Relaxed point defects in HfSnO4 (P2/c)

Each is one defect in a periodic cell, named by the atoms that it adds and removes. Nearby atoms may have rearranged, and its site needn't be the most stable one. Unless it was free, the lattice is the bulk crystal's, which may come from another functional.

One Hf vacancy (Hf15O64Sn16), relaxed in r2SCAN:
95
Lattice="9.6579 -5.7398 -0.0675 -19.3158 0 0.135 -9.5289 11.4796 -10.4014" pbc="T T T"
O -15.526 7.945 -9.954
O -6.046 7.888 -9.987
O -10.848 7.985 -9.986
O -10.672 10.841 -10.031
O -20.604 7.947 -9.904
O -25.075 10.791 -9.885
O -20.185 10.846 -9.888
Sn -9.488 6.722 -9.166
Sn -19.259 6.674 -9.054
Sn -14.354 6.676 -9.066
Sn -4.636 6.847 -9.062
Hf -11.969 9.577 -9.081
Hf -26.468 9.628 -8.982
Hf -21.583 9.644 -9.027
O -7.038 4.399 -8.44
O -3.78 5.076 -8.35
O -13.031 7.965 -8.194
O -8.243 7.993 -8.247
O -18.166 5.066 -8.131
O -13.258 5.131 -8.13
O -18.105 7.875 -8.055
O -22.67 8.056 -8.083
O -8.088 5.27 -7.898
O -1.233 3.466 -7.424
O -6.322 3.757 -7.389
O -10.535 6.333 -7.43
O -15.493 6.387 -7.35
O -5.713 6.488 -7.391
O -15.722 3.501 -7.335
O -10.863 3.513 -7.345
O -20.428 6.275 -7.341
Hf -2.292 1.824 -6.551
Hf 2.464 1.843 -6.576
Hf -7.292 1.868 -6.616
Sn -4.724 4.862 -6.516
Hf -11.942 1.889 -6.429
Sn -19.254 4.765 -6.418
Sn -14.423 4.782 -6.445
Sn -9.555 4.754 -6.434
O -3.457 3.491 -5.712
O -8.508 0.589 -5.591
O -3.669 0.632 -5.638
O 1.166 0.613 -5.591
O -17.936 3.473 -5.566
O -13.082 3.504 -5.575
O -8.315 3.451 -5.562
O -13.287 0.633 -5.517
O -1.268 2.243 -4.802
O -6.094 2.284 -4.84
O -5.866 5.142 -4.829
O -10.71 5.159 -4.783
O -10.875 2.248 -4.716
O -15.731 2.251 -4.736
O -20.36 5.111 -4.7
O -15.511 5.099 -4.718
Sn -4.826 0.992 -3.966
Sn -9.584 0.925 -3.864
Sn 0.067 0.976 -3.892
Hf -11.979 3.862 -3.866
Hf -7.18 3.864 -3.898
Sn -14.471 0.975 -3.8
Hf -16.876 3.803 -3.813
Hf -21.714 3.86 -3.811
O -3.619 -0.552 -3.067
O -3.523 2.253 -3.055
O 1.101 -0.667 -3.042
O -8.521 -0.634 -2.988
O -8.279 2.218 -3.016
O -13.136 2.273 -2.959
O -13.354 -0.609 -2.94
O -17.914 2.226 -2.947
O 3.553 -2.267 -2.226
O -1.284 -2.25 -2.18
O -5.877 0.574 -2.178
O -1.068 0.638 -2.196
O -11.025 -2.25 -2.117
O -6.092 -2.222 -2.137
O -15.564 0.625 -2.106
O -10.695 0.6 -2.138
Sn -4.691 -1.009 -1.458
Hf 2.441 -3.863 -1.367
Hf 7.224 -3.845 -1.393
Hf -2.386 -3.898 -1.321
Sn -9.609 -1.006 -1.257
Sn 0.033 -0.963 -1.313
Sn -14.482 -0.931 -1.226
Hf -7.234 -3.746 -1.045
O -8.45 -2.335 -0.482
O 1.325 -2.29 -0.453
O -3.64 -5.187 -0.358
O 1.163 -5.15 -0.418
O 5.782 -5.186 -0.421
O -3.506 -2.252 -0.437
O -8.538 -5.198 -0.295
O -13.201 -2.268 -0.325
